Relaxed structures from a DFT study of Si on C's site at the coherent twin boundary on (111) in C (Fd-3m)

They can include metastable forms and reference structures, such as a clean host or a free molecule. Learned potentials proposed many of the starting structures, and made any amorphous part.

A guest at one site (C431Si), relaxed in r2SCAN:
432
Lattice="7.5515 -4.3599 0 0 8.7197 0 0 0 37.0507" pbc="T T T"
C 3.783 -2.184 1.515
C 6.282 -2.137 1.522
Si 0 0 1.511
C 2.561 -0.012 1.522
C 5.035 0 1.517
C 6.262 2.148 1.522
C 1.271 2.223 1.522
C 3.77 2.176 1.515
C 4.991 4.348 1.522
C 0.001 4.367 1.515
C 2.518 4.36 1.517
C 1.291 6.508 1.522
C 5.033 -2.905 2.035
C 3.803 -0.73 2.03
C 6.283 -0.702 2.03
C 5.019 1.431 2.03
C 2.52 1.454 2.035
C 3.749 3.63 2.03
C 1.27 3.658 2.03
C 0 5.811 2.035
C 2.534 5.791 2.03
C 1.404 -0.811 2.091
C 0 1.621 2.091
C 6.148 3.549 2.091
C 5.033 -2.906 3.58
C 1.291 -0.745 3.608
C 3.783 -0.729 3.584
C 6.292 -0.72 3.584
C 5.029 1.448 3.584
C 0.001 1.49 3.608
C 2.519 1.454 3.58
C 1.261 3.64 3.584
C 3.769 3.631 3.584
C 6.261 3.615 3.608
C 0 5.811 3.58
C 2.523 5.808 3.584
C 6.288 -3.63 4.098
C 2.533 -1.462 4.12
C 5.037 -1.452 4.097
C 1.265 0.73 4.098
C 3.776 0.724 4.097
C 6.291 0.728 4.097
C 0.001 2.925 4.12
C 2.515 2.908 4.097
C 5.019 2.897 4.12
C 1.261 5.088 4.097
C 3.776 5.084 4.097
C 0.001 7.26 4.098
C 6.292 -3.632 5.639
C 5.037 -1.454 5.64
C 1.261 0.727 5.639
C 3.775 0.725 5.64
C 6.293 0.728 5.64
C 2.516 2.906 5.64
C 1.26 5.088 5.64
C 3.777 5.085 5.64
C 0.001 7.265 5.639
C 2.527 -1.459 5.65
C 0.001 2.918 5.65
C 5.025 2.901 5.65
C 3.781 -2.183 6.16
C 6.294 -2.178 6.156
C 0.001 0 6.15
C 2.519 -0.002 6.156
C 5.035 0 6.153
C 1.259 2.182 6.156
C 3.772 2.177 6.16
C 6.291 2.179 6.156
C 0.001 4.365 6.16
C 2.518 4.36 6.153
C 5.033 4.358 6.156
C 1.261 6.539 6.156
C 3.779 -2.182 7.696
C 6.293 -2.18 7.694
C 0.001 0 7.691
C 2.518 0 7.694
C 5.035 0 7.693
C 1.259 2.18 7.694
C 3.774 2.178 7.696
C 6.293 2.18 7.694
C 0.001 4.363 7.696
C 2.518 4.36 7.693
C 5.035 4.36 7.694
C 1.259 6.539 7.694
C 5.036 -2.907 8.212
C 1.259 -0.727 8.209
C 3.777 -0.727 8.21
C 6.294 -0.726 8.21
C 0.001 1.453 8.209
C 2.517 1.453 8.212
C 5.034 1.453 8.21
C 1.259 3.634 8.21
C 3.776 3.633 8.21
C 6.293 3.633 8.209
C 0.001 5.814 8.212
C 2.518 5.813 8.21
C 5.035 -2.907 9.775
C 1.259 -0.727 9.773
C 3.776 -0.727 9.774
C 6.293 -0.727 9.774
C 0.001 1.453 9.773
C 2.517 1.453 9.775
C 5.035 1.453 9.774
C 1.259 3.633 9.774
C 3.776 3.633 9.774
C 6.294 3.633 9.773
C 0.001 5.814 9.775
C 2.518 5.813 9.774
C 3.776 -2.18 10.291
C 6.294 -2.18 10.291
C 0.001 0 10.29
C 2.518 0 10.291
C 5.035 0 10.291
C 1.259 2.18 10.291
C 3.776 2.18 10.291
C 6.293 2.18 10.291
C 0.001 4.36 10.291
C 2.518 4.36 10.291
C 5.035 4.36 10.291
C 1.259 6.54 10.291
C 3.776 -2.18 11.829
C 6.294 -2.18 11.829
C 0.001 0 11.828
C 2.518 0 11.829
C 5.035 0 11.829
C 1.259 2.18 11.829
C 3.776 2.18 11.829
C 6.293 2.18 11.829
C 0.001 4.36 11.829
C 2.518 4.36 11.829
C 5.035 4.36 11.829
C 1.259 6.54 11.829
C 6.293 -3.633 12.342
C 2.518 -1.453 12.342
C 5.035 -1.453 12.342
C 1.259 0.726 12.342
C 3.776 0.726 12.342
C 6.293 0.727 12.342
C 0.001 2.906 12.342
C 2.518 2.906 12.342
C 5.035 2.906 12.342
C 1.259 5.086 12.342
C 3.776 5.086 12.342
C 0.001 7.266 12.342
C 6.293 -3.633 13.881
C 2.518 -1.453 13.881
C 5.035 -1.453 13.881
C 1.259 0.726 13.881
C 3.776 0.726 13.881
C 6.293 0.727 13.881
C 0.001 2.906 13.881
C 2.518 2.906 13.881
C 5.035 2.906 13.881
C 1.259 5.086 13.881
C 3.776 5.086 13.881
C 0.001 7.266 13.881
C 5.035 -2.907 14.394
C 1.259 -0.727 14.394
C 3.776 -0.727 14.394
C 6.293 -0.727 14.394
C 0.001 1.453 14.394
C 2.518 1.453 14.394
C 5.035 1.453 14.394
C 1.259 3.633 14.394
C 3.776 3.633 14.394
C 6.293 3.633 14.394
C 0.001 5.813 14.394
C 2.518 5.813 14.394
C 5.035 -2.907 15.933
C 1.259 -0.727 15.933
C 3.776 -0.727 15.933
C 6.293 -0.727 15.933
C 0.001 1.453 15.933
C 2.518 1.453 15.933
C 5.035 1.453 15.933
C 1.259 3.633 15.933
C 3.776 3.633 15.933
C 6.293 3.633 15.933
C 0.001 5.813 15.933
C 2.518 5.813 15.933
C 3.776 -2.18 16.446
C 6.293 -2.18 16.446
C 0.001 0 16.446
C 2.518 0 16.446
C 5.035 0 16.446
C 1.259 2.18 16.446
C 3.776 2.18 16.446
C 6.293 2.18 16.446
C 0.001 4.36 16.446
C 2.518 4.36 16.446
C 5.035 4.36 16.446
C 1.259 6.54 16.446
C 3.776 -2.18 17.986
C 6.293 -2.18 17.986
C 0.001 0 17.986
C 2.518 0 17.986
C 5.035 0 17.986
C 1.259 2.18 17.986
C 3.776 2.18 17.986
C 6.293 2.18 17.986
C 0.001 4.36 17.986
C 2.518 4.36 17.986
C 5.035 4.36 17.986
C 1.259 6.54 17.986
C 6.293 -3.633 18.499
C 2.518 -1.453 18.499
C 5.035 -1.453 18.499
C 1.259 0.726 18.499
C 3.776 0.726 18.499
C 6.293 0.726 18.499
C 0.001 2.906 18.499
C 2.518 2.906 18.499
C 5.035 2.906 18.499
C 1.259 5.086 18.499
C 3.776 5.086 18.499
C 0.001 7.266 18.499
C 6.293 -3.633 20.038
C 2.518 -1.453 20.038
C 5.035 -1.453 20.038
C 1.259 0.726 20.038
C 3.776 0.726 20.038
C 6.293 0.726 20.038
C 0.001 2.906 20.038
C 2.518 2.906 20.038
C 5.035 2.906 20.038
C 1.259 5.086 20.038
C 3.776 5.086 20.038
C 0.001 7.266 20.038
C 5.035 -2.907 20.551
C 1.259 -0.727 20.551
C 3.776 -0.727 20.551
C 6.293 -0.727 20.551
C 0.001 1.453 20.551
C 2.518 1.453 20.551
C 5.035 1.453 20.551
C 1.259 3.633 20.551
C 3.776 3.633 20.551
C 6.293 3.633 20.551
C 0.001 5.813 20.551
C 2.518 5.813 20.551
C 5.035 -2.907 22.091
C 1.259 -0.727 22.091
C 3.776 -0.727 22.091
C 6.293 -0.727 22.091
C 0.001 1.453 22.091
C 2.518 1.453 22.091
C 5.035 1.453 22.091
C 1.259 3.633 22.091
C 3.776 3.633 22.091
C 6.293 3.633 22.091
C 0.001 5.813 22.091
C 2.518 5.813 22.091
C 3.776 -2.18 22.604
C 6.293 -2.18 22.604
C 0.001 0 22.604
C 2.518 0 22.604
C 5.035 0 22.604
C 1.259 2.18 22.604
C 3.776 2.18 22.604
C 6.293 2.18 22.604
C 0.001 4.36 22.604
C 2.518 4.36 22.604
C 5.035 4.36 22.604
C 1.259 6.54 22.604
C 3.776 -2.18 24.143
C 6.293 -2.18 24.143
C 0.001 0 24.143
C 2.518 0 24.143
C 5.035 0 24.143
C 1.259 2.18 24.143
C 3.776 2.18 24.143
C 6.293 2.18 24.143
C 0.001 4.36 24.143
C 2.518 4.36 24.143
C 5.035 4.36 24.143
C 1.259 6.54 24.143
C 6.293 -3.633 24.656
C 2.518 -1.453 24.656
C 5.035 -1.453 24.656
C 1.259 0.726 24.656
C 3.776 0.726 24.656
C 6.293 0.726 24.656
C 0.001 2.906 24.656
C 2.518 2.906 24.656
C 5.035 2.906 24.656
C 1.259 5.086 24.656
C 3.776 5.086 24.656
C 0.001 7.266 24.656
C 6.293 -3.633 26.194
C 2.518 -1.453 26.194
C 5.035 -1.453 26.194
C 1.259 0.726 26.194
C 3.776 0.726 26.194
C 6.293 0.726 26.194
C 0.001 2.906 26.194
C 2.518 2.906 26.194
C 5.035 2.906 26.194
C 1.259 5.086 26.194
C 3.776 5.086 26.194
C 0.001 7.266 26.194
C 5.035 -2.907 26.711
C 1.259 -0.727 26.711
C 3.776 -0.727 26.711
C 6.293 -0.727 26.711
C 0.001 1.453 26.711
C 2.518 1.453 26.711
C 5.035 1.453 26.711
C 1.259 3.633 26.711
C 3.776 3.633 26.711
C 6.293 3.633 26.711
C 0.001 5.813 26.711
C 2.518 5.813 26.711
C 5.035 -2.907 28.274
C 1.259 -0.727 28.274
C 3.776 -0.727 28.274
C 6.293 -0.727 28.274
C 0.001 1.453 28.274
C 2.518 1.453 28.274
C 5.035 1.453 28.274
C 1.259 3.633 28.274
C 3.776 3.633 28.274
C 6.294 3.633 28.274
C 0.001 5.813 28.274
C 2.518 5.813 28.274
C 6.293 -3.633 28.791
C 2.517 -1.453 28.79
C 5.035 -1.453 28.791
C 1.259 0.726 28.791
C 3.776 0.727 28.791
C 6.293 0.726 28.791
C 0.001 2.906 28.79
C 2.518 2.907 28.791
C 5.035 2.907 28.79
C 1.259 5.086 28.791
C 3.776 5.086 28.791
C 0.001 7.266 28.791
C 6.293 -3.633 30.329
C 2.517 -1.453 30.328
C 5.034 -1.453 30.329
C 1.259 0.727 30.329
C 3.777 0.727 30.329
C 6.293 0.726 30.329
C 0.001 2.906 30.328
C 2.518 2.907 30.329
C 5.035 2.907 30.328
C 1.259 5.086 30.329
C 3.776 5.087 30.329
C 0.001 7.266 30.329
C 3.775 -2.179 30.841
C 6.293 -2.18 30.842
C 0.001 0 30.843
C 2.518 0 30.842
C 5.035 0 30.843
C 1.259 2.18 30.842
C 3.778 2.181 30.841
C 6.293 2.179 30.842
C 0.001 4.358 30.841
C 2.518 4.36 30.843
C 5.034 4.36 30.842
C 1.259 6.539 30.842
C 3.774 -2.179 32.38
C 6.292 -2.179 32.381
C 0.001 0 32.383
C 2.519 0 32.381
C 5.035 0 32.383
C 1.26 2.181 32.381
C 3.778 2.181 32.38
C 6.293 2.178 32.381
C 0.001 4.357 32.38
C 2.518 4.36 32.383
C 5.033 4.36 32.381
C 1.259 6.538 32.381
C 5.03 -2.904 32.89
C 1.261 -0.728 32.894
C 3.776 -0.726 32.896
C 6.293 -0.727 32.896
C 0.001 1.455 32.894
C 2.523 1.456 32.89
C 5.035 1.453 32.896
C 1.259 3.633 32.896
C 3.776 3.633 32.896
C 6.292 3.632 32.894
C 0.001 5.807 32.89
C 2.517 5.813 32.896
C 5.027 -2.902 34.426
C 1.263 -0.729 34.431
C 3.777 -0.726 34.439
C 6.293 -0.727 34.439
C 0.001 1.458 34.431
C 2.525 1.457 34.426
C 5.035 1.452 34.439
C 1.26 3.633 34.439
C 3.776 3.634 34.439
C 6.289 3.631 34.431
C 0.001 5.804 34.426
C 2.517 5.812 34.439
C 6.276 -3.624 34.929
C 1.276 0.736 34.929
C 0.001 7.247 34.929
C 2.52 -1.455 34.953
C 5.033 -1.452 34.952
C 3.778 0.727 34.952
C 6.293 0.725 34.952
C 0.001 2.909 34.953
C 2.519 2.907 34.952
C 5.033 2.905 34.953
C 1.259 5.085 34.952
C 3.775 5.087 34.952
C 6.279 -3.625 36.455
C 2.522 -1.456 36.499
C 5.035 -1.452 36.499
C 1.273 0.735 36.455
C 3.777 0.726 36.499
C 6.292 0.726 36.499
C 0.001 2.911 36.499
C 2.517 2.908 36.499
C 5.031 2.904 36.499
C 1.26 5.086 36.499
C 3.775 5.085 36.499
C 0.001 7.25 36.455
C 0.001 0 36.836
C 3.78 -2.182 37.017
C 6.294 -2.173 37.012
C 2.524 -0.004 37.012
C 5.035 0 37.016
C 1.259 2.187 37.012
C 3.772 2.178 37.017
C 6.287 2.177 37.012
C 0.001 4.364 37.017
C 2.518 4.36 37.016
C 5.029 4.356 37.012
C 1.265 6.536 37.012

A guest at one site (C431Si), relaxed in r2SCAN:
432
Lattice="7.5515 -4.3599 0 0 8.7197 0 0 0 37.0507" pbc="T T T"
C 3.772 -2.178 1.519
C 6.287 -2.177 1.524
C 2.524 0.004 1.524
C 5.035 0 1.52
C 1.265 2.183 1.524
C 3.78 2.182 1.519
C 6.294 2.173 1.524
C 0 4.355 1.519
C 2.518 4.36 1.52
C 5.029 4.364 1.524
C 1.259 6.533 1.524
C 0 0 1.7
C 5.031 -2.904 2.037
C 3.777 -0.726 2.037
C 6.292 -0.726 2.037
C 2.522 1.456 2.037
C 5.035 1.452 2.037
C 1.26 3.634 2.037
C 3.775 3.634 2.037
C 0 5.809 2.037
C 2.517 5.812 2.037
C 1.273 -0.735 2.081
C 0 1.47 2.081
C 6.279 3.625 2.081
C 5.033 -2.905 3.583
C 1.276 -0.736 3.606
C 3.778 -0.727 3.584
C 6.293 -0.725 3.584
C 0 1.473 3.606
C 2.519 1.454 3.583
C 5.033 1.452 3.584
C 1.259 3.635 3.584
C 3.775 3.633 3.584
C 6.276 3.623 3.606
C 0 5.811 3.583
C 2.519 5.812 3.584
C 6.289 -3.631 4.105
C 2.525 -1.458 4.11
C 5.035 -1.453 4.097
C 1.263 0.729 4.105
C 3.777 0.726 4.097
C 6.292 0.727 4.097
C 0 2.915 4.11
C 2.517 2.907 4.097
C 5.027 2.902 4.11
C 1.26 5.086 4.097
C 3.776 5.086 4.097
C 0 7.262 4.105
C 6.291 -3.632 5.642
C 2.523 -1.456 5.645
C 5.035 -1.453 5.639
C 1.261 0.728 5.642
C 3.776 0.726 5.639
C 6.293 0.727 5.639
C 0 2.912 5.645
C 2.517 2.907 5.639
C 5.03 2.904 5.645
C 1.259 5.087 5.639
C 3.776 5.086 5.639
C 0 7.264 5.642
C 3.778 -2.181 6.156
C 6.293 -2.178 6.155
C 0 0 6.153
C 2.519 -0.001 6.155
C 5.035 0 6.152
C 1.259 2.182 6.155
C 3.774 2.179 6.156
C 6.292 2.179 6.155
C 0 4.362 6.156
C 2.518 4.36 6.152
C 5.033 4.359 6.155
C 1.26 6.539 6.155
C 3.778 -2.181 7.693
C 6.293 -2.179 7.693
C 0 0 7.692
C 2.518 0 7.693
C 5.035 0 7.692
C 1.259 2.181 7.693
C 3.775 2.179 7.693
C 6.293 2.179 7.693
C 0 4.362 7.693
C 2.518 4.36 7.692
C 5.034 4.36 7.693
C 1.259 6.539 7.693
C 5.035 -2.907 8.21
C 1.259 -0.727 8.209
C 3.777 -0.727 8.209
C 6.293 -0.726 8.209
C 0 1.454 8.209
C 2.517 1.453 8.21
C 5.034 1.453 8.209
C 1.259 3.634 8.209
C 3.776 3.633 8.209
C 6.293 3.633 8.209
C 0 5.814 8.21
C 2.518 5.813 8.209
C 5.035 -2.907 9.773
C 1.259 -0.727 9.772
C 3.776 -0.727 9.773
C 6.293 -0.726 9.773
C 0 1.453 9.772
C 2.517 1.453 9.773
C 5.035 1.453 9.773
C 1.259 3.633 9.773
C 3.776 3.633 9.773
C 6.293 3.633 9.772
C 0 5.813 9.773
C 2.518 5.813 9.773
C 3.776 -2.18 10.289
C 6.293 -2.18 10.289
C 0 0 10.289
C 2.518 0 10.289
C 5.035 0 10.289
C 1.259 2.18 10.289
C 3.776 2.18 10.289
C 6.293 2.18 10.289
C 0 4.36 10.289
C 2.518 4.36 10.289
C 5.035 4.36 10.289
C 1.259 6.54 10.289
C 3.776 -2.18 11.827
C 6.293 -2.18 11.827
C 0 0 11.827
C 2.518 0 11.827
C 5.035 0 11.827
C 1.259 2.18 11.827
C 3.776 2.18 11.827
C 6.293 2.18 11.827
C 0 4.36 11.827
C 2.518 4.36 11.827
C 5.035 4.36 11.827
C 1.259 6.54 11.827
C 6.293 -3.633 12.34
C 2.518 -1.453 12.341
C 5.035 -1.453 12.341
C 1.259 0.727 12.34
C 3.776 0.727 12.341
C 6.293 0.727 12.341
C 0 2.907 12.341
C 2.518 2.907 12.341
C 5.035 2.907 12.341
C 1.259 5.087 12.341
C 3.776 5.086 12.341
C 0 7.266 12.34
C 6.293 -3.633 13.88
C 2.518 -1.453 13.88
C 5.035 -1.453 13.88
C 1.259 0.727 13.88
C 3.776 0.727 13.88
C 6.293 0.727 13.88
C 0 2.907 13.88
C 2.518 2.907 13.88
C 5.035 2.907 13.88
C 1.259 5.087 13.88
C 3.776 5.087 13.88
C 0 7.266 13.88
C 5.035 -2.907 14.393
C 1.259 -0.727 14.393
C 3.776 -0.727 14.393
C 6.293 -0.727 14.393
C 0 1.453 14.393
C 2.518 1.453 14.393
C 5.035 1.453 14.393
C 1.259 3.633 14.393
C 3.776 3.633 14.393
C 6.293 3.633 14.393
C 0 5.813 14.393
C 2.518 5.813 14.393
C 5.035 -2.907 15.932
C 1.259 -0.727 15.932
C 3.776 -0.727 15.932
C 6.293 -0.727 15.932
C 0 1.453 15.932
C 2.518 1.453 15.932
C 5.035 1.453 15.932
C 1.259 3.633 15.932
C 3.776 3.633 15.932
C 6.293 3.633 15.932
C 0 5.813 15.932
C 2.518 5.813 15.932
C 3.776 -2.18 16.445
C 6.293 -2.18 16.445
C 0 0 16.445
C 2.518 0 16.445
C 5.035 0 16.445
C 1.259 2.18 16.445
C 3.776 2.18 16.445
C 6.293 2.18 16.445
C 0 4.36 16.445
C 2.518 4.36 16.445
C 5.035 4.36 16.445
C 1.259 6.54 16.445
C 3.776 -2.18 17.985
C 6.293 -2.18 17.985
C 0 0 17.985
C 2.518 0 17.985
C 5.035 0 17.985
C 1.259 2.18 17.985
C 3.776 2.18 17.985
C 6.293 2.18 17.985
C 0 4.36 17.985
C 2.518 4.36 17.985
C 5.035 4.36 17.985
C 1.259 6.54 17.985
C 6.293 -3.633 18.498
C 2.518 -1.453 18.498
C 5.035 -1.453 18.498
C 1.259 0.727 18.498
C 3.776 0.727 18.498
C 6.293 0.727 18.498
C 0 2.907 18.498
C 2.518 2.907 18.498
C 5.035 2.907 18.498
C 1.259 5.087 18.498
C 3.776 5.087 18.498
C 0 7.266 18.498
C 6.293 -3.633 20.037
C 2.518 -1.453 20.037
C 5.035 -1.453 20.037
C 1.259 0.727 20.037
C 3.776 0.727 20.037
C 6.293 0.727 20.037
C 0 2.907 20.037
C 2.518 2.907 20.037
C 5.035 2.907 20.037
C 1.259 5.087 20.037
C 3.776 5.087 20.037
C 0 7.266 20.037
C 5.035 -2.907 20.55
C 1.259 -0.727 20.55
C 3.776 -0.727 20.55
C 6.293 -0.727 20.55
C 0 1.453 20.55
C 2.518 1.453 20.55
C 5.035 1.453 20.55
C 1.259 3.633 20.55
C 3.776 3.633 20.55
C 6.293 3.633 20.55
C 0 5.813 20.55
C 2.518 5.813 20.55
C 5.035 -2.907 22.089
C 1.259 -0.727 22.089
C 3.776 -0.727 22.089
C 6.293 -0.727 22.089
C 0 1.453 22.089
C 2.518 1.453 22.089
C 5.035 1.453 22.089
C 1.259 3.633 22.089
C 3.776 3.633 22.089
C 6.293 3.633 22.089
C 0 5.813 22.089
C 2.518 5.813 22.089
C 3.776 -2.18 22.602
C 6.293 -2.18 22.602
C 0 0 22.602
C 2.518 0 22.602
C 5.035 0 22.602
C 1.259 2.18 22.602
C 3.776 2.18 22.602
C 6.293 2.18 22.602
C 0 4.36 22.602
C 2.518 4.36 22.602
C 5.035 4.36 22.602
C 1.259 6.54 22.602
C 3.776 -2.18 24.142
C 6.293 -2.18 24.142
C 0 0 24.142
C 2.518 0 24.142
C 5.035 0 24.142
C 1.259 2.18 24.142
C 3.776 2.18 24.142
C 6.293 2.18 24.142
C 0 4.36 24.142
C 2.518 4.36 24.142
C 5.035 4.36 24.142
C 1.259 6.54 24.142
C 6.293 -3.633 24.655
C 2.518 -1.453 24.655
C 5.035 -1.453 24.655
C 1.259 0.727 24.655
C 3.776 0.727 24.655
C 6.293 0.727 24.655
C 0 2.907 24.655
C 2.518 2.907 24.655
C 5.035 2.907 24.655
C 1.259 5.087 24.655
C 3.776 5.087 24.655
C 0 7.266 24.655
C 6.293 -3.633 26.193
C 2.518 -1.453 26.193
C 5.035 -1.453 26.193
C 1.259 0.727 26.193
C 3.776 0.727 26.193
C 6.293 0.727 26.193
C 0 2.907 26.193
C 2.518 2.907 26.193
C 5.035 2.907 26.193
C 1.259 5.087 26.193
C 3.776 5.087 26.193
C 0 7.266 26.193
C 5.035 -2.907 26.71
C 1.259 -0.727 26.709
C 3.776 -0.727 26.709
C 6.293 -0.727 26.709
C 0 1.453 26.709
C 2.518 1.453 26.71
C 5.035 1.453 26.709
C 1.259 3.633 26.709
C 3.776 3.633 26.709
C 6.293 3.633 26.709
C 0 5.813 26.71
C 2.518 5.813 26.709
C 5.035 -2.907 28.273
C 1.259 -0.726 28.273
C 3.776 -0.727 28.273
C 6.293 -0.727 28.273
C 0 1.453 28.273
C 2.518 1.453 28.273
C 5.035 1.453 28.273
C 1.259 3.633 28.273
C 3.776 3.633 28.273
C 6.294 3.633 28.273
C 0 5.813 28.273
C 2.517 5.813 28.273
C 6.293 -3.633 28.79
C 2.517 -1.453 28.789
C 5.035 -1.453 28.79
C 1.259 0.727 28.79
C 3.776 0.727 28.79
C 6.293 0.726 28.79
C 0 2.906 28.789
C 2.518 2.907 28.79
C 5.035 2.907 28.789
C 1.259 5.086 28.79
C 3.776 5.087 28.79
C 0 7.267 28.79
C 6.293 -3.633 30.329
C 2.517 -1.453 30.326
C 5.034 -1.453 30.328
C 1.259 0.727 30.329
C 3.777 0.727 30.328
C 6.293 0.726 30.328
C 0 2.906 30.326
C 2.518 2.907 30.328
C 5.036 2.907 30.326
C 1.259 5.086 30.328
C 3.776 5.087 30.328
C 0 7.266 30.329
C 3.773 -2.178 30.839
C 6.293 -2.18 30.841
C 0 0 30.844
C 2.518 0 30.841
C 5.035 0 30.842
C 1.259 2.18 30.841
C 3.779 2.182 30.839
C 6.293 2.18 30.841
C 0 4.357 30.839
C 2.518 4.36 30.842
C 5.035 4.36 30.841
C 1.259 6.54 30.841
C 3.772 -2.177 32.376
C 6.291 -2.179 32.38
C 0 0 32.386
C 2.519 0.001 32.38
C 5.035 0 32.382
C 1.261 2.181 32.38
C 3.781 2.183 32.376
C 6.294 2.178 32.38
C 0 4.355 32.376
C 2.518 4.36 32.382
C 5.033 4.361 32.38
C 1.259 6.538 32.38
C 5.025 -2.901 32.885
C 1.26 -0.727 32.897
C 3.775 -0.725 32.895
C 6.293 -0.728 32.895
C 0 1.455 32.897
C 2.527 1.459 32.885
C 5.036 1.453 32.895
C 1.26 3.632 32.895
C 3.777 3.635 32.895
C 6.292 3.632 32.897
C 0 5.802 32.885
C 2.516 5.813 32.895
C 5.019 -2.898 34.415
C 1.265 -0.73 34.438
C 3.776 -0.724 34.439
C 6.291 -0.728 34.439
C 0 1.46 34.438
C 2.533 1.462 34.415
C 5.037 1.452 34.439
C 1.261 3.632 34.439
C 3.776 3.636 34.439
C 6.288 3.63 34.438
C 0 5.795 34.415
C 2.515 5.812 34.439
C 6.261 -3.615 34.928
C 1.291 0.745 34.928
C 0 7.23 34.928
C 2.519 -1.454 34.955
C 5.029 -1.448 34.952
C 3.783 0.729 34.952
C 6.292 0.719 34.952
C 0 2.909 34.955
C 2.523 2.911 34.952
C 5.033 2.906 34.955
C 1.26 5.079 34.952
C 3.769 5.089 34.952
C 6.148 -3.549 36.444
C 1.404 0.811 36.444
C 0 7.099 36.444
C 2.52 -1.455 36.501
C 5.019 -1.431 36.506
C 3.803 0.73 36.506
C 6.282 0.702 36.506
C 0 2.909 36.501
C 2.534 2.928 36.506
C 5.033 2.905 36.501
C 1.27 5.062 36.506
C 3.749 5.09 36.506
C 3.77 -2.176 37.021
C 6.261 -2.148 37.014
Si 0 0 37.024
C 2.561 0.012 37.014
C 5.035 0 37.019
C 6.282 2.136 37.014
C 1.291 2.212 37.014
C 3.783 2.184 37.021
C 0 4.352 37.021
C 2.518 4.36 37.019
C 4.991 4.372 37.014
C 1.271 6.496 37.014
